Relaxed structures from a DFT study of pyridine adsorbed on bare Pd(111)

They can include metastable forms and reference structures, such as a clean host or a free molecule. Learned potentials proposed many of the starting structures, and made any amorphous part.

A slab (C5H5NPd64), relaxed in r2SCAN+rVV10 with the first 32 atoms held:
75
Lattice="11.0037 0 0 -5.5019 9.5295 0 0 0 28" pbc="T T F"
Pd 0 1.589 5
Pd 2.751 1.589 5
Pd 5.503 1.589 5
Pd 8.254 1.589 5
Pd -1.375 3.971 5
Pd 1.375 3.971 5
Pd 4.127 3.971 5
Pd 6.878 3.971 5
Pd -2.751 6.354 5
Pd 0 6.354 5
Pd 2.751 6.354 5
Pd 5.503 6.354 5
Pd -4.127 8.736 5
Pd -1.375 8.736 5
Pd 1.375 8.736 5
Pd 4.127 8.736 5
Pd 1.375 0.794 7.246
Pd 4.127 0.794 7.246
Pd 6.878 0.794 7.246
Pd 9.629 0.794 7.246
Pd 0 3.177 7.246
Pd 2.751 3.177 7.246
Pd 5.503 3.177 7.246
Pd 8.254 3.177 7.246
Pd -1.375 5.559 7.246
Pd 1.375 5.559 7.246
Pd 4.127 5.559 7.246
Pd 6.878 5.559 7.246
Pd -2.751 7.942 7.246
Pd 0 7.942 7.246
Pd 2.751 7.942 7.246
Pd 5.503 7.942 7.246
Pd 2.763 0.003 9.515
Pd 1.382 2.379 9.485
Pd 4.126 2.375 9.506
Pd 6.847 2.361 9.518
Pd 9.619 2.375 9.467
Pd -0.006 4.761 9.462
Pd 2.754 4.765 9.471
Pd 5.507 4.769 9.468
Pd 8.244 4.758 9.465
Pd 1.381 7.147 9.47
Pd 4.133 7.149 9.474
Pd -4.119 7.171 9.507
Pd -1.37 7.154 9.484
Pd -5.477 9.519 9.51
Pd -0.002 9.528 9.507
Pd 2.76 9.527 9.472
Pd -0.038 1.609 11.712
Pd 8.252 1.584 11.742
Pd -1.378 3.962 11.732
Pd 1.359 4.01 11.723
Pd 4.15 4.022 11.722
Pd 6.883 3.96 11.732
Pd -2.741 6.3 11.706
Pd 0.034 6.317 11.725
Pd 5.513 6.347 11.727
Pd 2.77 6.359 11.732
Pd 1.435 8.723 11.728
Pd 4.133 8.737 11.738
Pd 2.729 1.687 11.782
Pd -1.296 8.666 11.786
Pd 5.487 1.581 11.885
Pd -4.114 8.731 11.861
C 2.199 1.032 13.829
C -2.125 8.544 13.832
N -3.344 9.185 13.803
C 4.682 1.129 13.867
C 3.402 1.793 13.881
C -0.871 9.218 13.885
H 1.251 1.509 14.061
H -2.176 7.485 14.069
H 3.348 2.831 14.192
H 0.005 8.661 14.199
H 5.53 1.625 14.338

A slab (C5H5NPd64), relaxed in r2SCAN+rVV10 with the first 32 atoms held:
75
Lattice="11.0037 0 0 -5.5019 9.5295 0 0 0 28" pbc="T T F"
Pd 0 1.589 5
Pd 2.751 1.589 5
Pd 5.503 1.589 5
Pd 8.254 1.589 5
Pd -1.375 3.971 5
Pd 1.375 3.971 5
Pd 4.127 3.971 5
Pd 6.878 3.971 5
Pd -2.751 6.354 5
Pd 0 6.354 5
Pd 2.751 6.354 5
Pd 5.503 6.354 5
Pd -4.127 8.736 5
Pd -1.375 8.736 5
Pd 1.375 8.736 5
Pd 4.127 8.736 5
Pd 1.375 0.794 7.246
Pd 4.127 0.794 7.246
Pd 6.878 0.794 7.246
Pd 9.629 0.794 7.246
Pd 0 3.177 7.246
Pd 2.751 3.177 7.246
Pd 5.503 3.177 7.246
Pd 8.254 3.177 7.246
Pd -1.375 5.559 7.246
Pd 1.375 5.559 7.246
Pd 4.127 5.559 7.246
Pd 6.878 5.559 7.246
Pd -2.751 7.942 7.246
Pd 0 7.942 7.246
Pd 2.751 7.942 7.246
Pd 5.503 7.942 7.246
Pd 0 0 9.48
Pd 5.504 0.001 9.477
Pd -1.372 2.384 9.477
Pd 1.375 2.381 9.474
Pd 4.127 2.381 9.479
Pd 6.88 2.381 9.48
Pd -2.751 4.762 9.477
Pd 0.002 4.777 9.507
Pd 2.755 4.762 9.476
Pd 5.504 4.765 9.479
Pd -4.125 7.149 9.475
Pd -1.365 7.141 9.505
Pd 1.365 7.139 9.508
Pd 4.127 7.148 9.474
Pd -2.751 9.528 9.475
Pd 2.751 9.526 9.477
Pd 0.01 1.578 11.739
Pd 2.76 1.584 11.738
Pd 5.511 1.588 11.738
Pd 8.263 1.582 11.735
Pd -1.375 3.946 11.734
Pd 1.394 3.944 11.725
Pd 4.138 3.964 11.741
Pd 6.882 3.962 11.738
Pd -2.768 6.346 11.724
Pd 5.51 6.347 11.739
Pd 2.783 6.35 11.725
Pd -4.12 8.731 11.742
Pd 1.396 8.747 11.735
Pd 4.14 8.732 11.739
Pd -1.378 8.752 11.725
Pd 0.009 6.348 11.839
N -0.001 6.34 13.921
H 1.794 5.322 14.011
H -1.797 7.357 14.006
C 1 5.764 14.608
C -1.011 6.903 14.605
C 1.023 5.732 15.991
C -1.053 6.908 15.989
H 1.854 5.255 16.494
H -1.89 7.376 16.488
C -0.019 6.313 16.698
H -0.027 6.303 17.781

A slab (C5H5NPd64), relaxed in rev-vdW-DF2 with the first 32 atoms held:
75
Lattice="11.0752 0 0 -5.5376 9.5914 0 0 0 28.182" pbc="T T F"
Pd 0 1.599 5.033
Pd 2.769 1.599 5.033
Pd 5.539 1.599 5.033
Pd 8.308 1.599 5.033
Pd -1.384 3.997 5.033
Pd 1.384 3.997 5.033
Pd 4.154 3.997 5.033
Pd 6.923 3.997 5.033
Pd -2.769 6.395 5.033
Pd 0 6.395 5.033
Pd 2.769 6.395 5.033
Pd 5.539 6.395 5.033
Pd -4.154 8.793 5.033
Pd -1.384 8.793 5.033
Pd 1.384 8.793 5.033
Pd 4.154 8.793 5.033
Pd 1.384 0.799 7.293
Pd 4.154 0.799 7.293
Pd 6.923 0.799 7.293
Pd 9.692 0.799 7.293
Pd 0 3.198 7.293
Pd 2.769 3.198 7.293
Pd 5.539 3.198 7.293
Pd 8.308 3.198 7.293
Pd -1.384 5.595 7.293
Pd 1.384 5.595 7.293
Pd 4.154 5.595 7.293
Pd 6.923 5.595 7.293
Pd -2.769 7.994 7.293
Pd 0 7.994 7.293
Pd 2.769 7.994 7.293
Pd 5.539 7.994 7.293
Pd 8.313 -0.001 9.532
Pd 1.389 2.395 9.544
Pd 9.678 2.392 9.527
Pd -0.009 4.792 9.522
Pd 2.768 4.797 9.531
Pd 5.54 4.801 9.529
Pd 8.295 4.789 9.526
Pd -1.383 7.202 9.543
Pd 1.386 7.194 9.53
Pd 4.156 7.196 9.535
Pd 2.777 0.004 9.575
Pd 5.532 0 9.564
Pd 4.149 2.391 9.565
Pd 6.89 2.378 9.576
Pd -4.149 7.218 9.565
Pd -5.516 9.582 9.569
Pd -0.043 1.62 11.78
Pd 8.297 1.595 11.814
Pd -1.394 3.989 11.804
Pd 1.362 4.035 11.793
Pd 4.169 4.047 11.791
Pd 6.919 3.987 11.804
Pd -2.767 6.344 11.775
Pd 0.027 6.36 11.794
Pd 2.781 6.401 11.805
Pd 5.542 6.39 11.8
Pd 1.437 8.78 11.795
Pd 4.155 8.795 11.81
Pd 2.742 1.696 11.857
Pd -1.312 8.724 11.86
Pd -4.146 8.79 11.935
Pd 5.514 1.589 11.952
C 2.215 1.038 13.918
C -2.143 8.602 13.918
N -3.365 9.249 13.884
C 4.705 1.13 13.958
C 3.424 1.799 13.972
C -0.885 9.277 13.975
H 1.261 1.52 14.155
H -2.197 7.536 14.159
H 3.373 2.843 14.29
H -0.003 8.717 14.295
H 5.561 1.629 14.428

A slab (C5H5NPd64), relaxed in vdW-DF2 with the first 32 atoms held:
75
Lattice="11.5682 0 0 -5.7841 10.0183 0 0 0 29.4364" pbc="T T F"
Pd 0 1.671 5.257
Pd 2.892 1.671 5.257
Pd 5.785 1.671 5.257
Pd 8.677 1.671 5.257
Pd -1.446 4.175 5.257
Pd 1.445 4.175 5.257
Pd 4.339 4.175 5.257
Pd 7.231 4.175 5.257
Pd -2.892 6.68 5.257
Pd 0 6.68 5.257
Pd 2.892 6.68 5.257
Pd 5.785 6.68 5.257
Pd -4.339 9.184 5.257
Pd -1.446 9.184 5.257
Pd 1.445 9.184 5.257
Pd 4.339 9.184 5.257
Pd 1.445 0.835 7.618
Pd 4.339 0.835 7.618
Pd 7.231 0.835 7.618
Pd 10.123 0.835 7.618
Pd 0 3.34 7.618
Pd 2.892 3.34 7.618
Pd 5.785 3.34 7.618
Pd 8.677 3.34 7.618
Pd -1.446 5.844 7.618
Pd 1.445 5.844 7.618
Pd 4.339 5.844 7.618
Pd 7.231 5.844 7.618
Pd -2.892 8.349 7.618
Pd 0 8.349 7.618
Pd 2.892 8.349 7.618
Pd 5.785 8.349 7.618
Pd 5.778 0.003 9.958
Pd 8.678 0.003 9.956
Pd 1.448 2.508 9.954
Pd 4.336 2.502 9.956
Pd 7.226 2.505 9.961
Pd 10.117 2.504 9.95
Pd -0.002 5.01 9.961
Pd 2.892 5.011 9.961
Pd 5.785 5.012 9.956
Pd 8.671 5.008 9.95
Pd -4.338 7.534 9.995
Pd -1.442 7.516 9.955
Pd 1.446 7.517 9.96
Pd 4.336 7.515 9.956
Pd -5.77 10.009 9.997
Pd -2.912 10.007 10.004
Pd -0.014 1.701 12.3
Pd 2.912 1.689 12.322
Pd 5.794 1.669 12.333
Pd 8.677 1.671 12.334
Pd -1.441 4.173 12.331
Pd 1.453 4.178 12.332
Pd 4.345 4.171 12.329
Pd 7.236 4.167 12.332
Pd -2.868 6.647 12.3
Pd 0.011 6.675 12.334
Pd 2.893 6.675 12.331
Pd 5.777 6.652 12.315
Pd -1.415 9.183 12.324
Pd 1.45 9.182 12.33
Pd 4.313 9.181 12.318
Pd -4.334 9.184 12.484
N -4.39 9.152 14.697
H 0.239 0.855 14.803
H -3.242 7.425 14.808
C 0.715 0.079 15.39
C -3.777 8.163 15.393
C 0.623 0.065 16.781
C -3.829 8.086 16.784
H 0.065 0.844 17.282
H -3.324 7.273 17.287
C -4.533 9.06 17.494
H -4.591 9.023 18.574
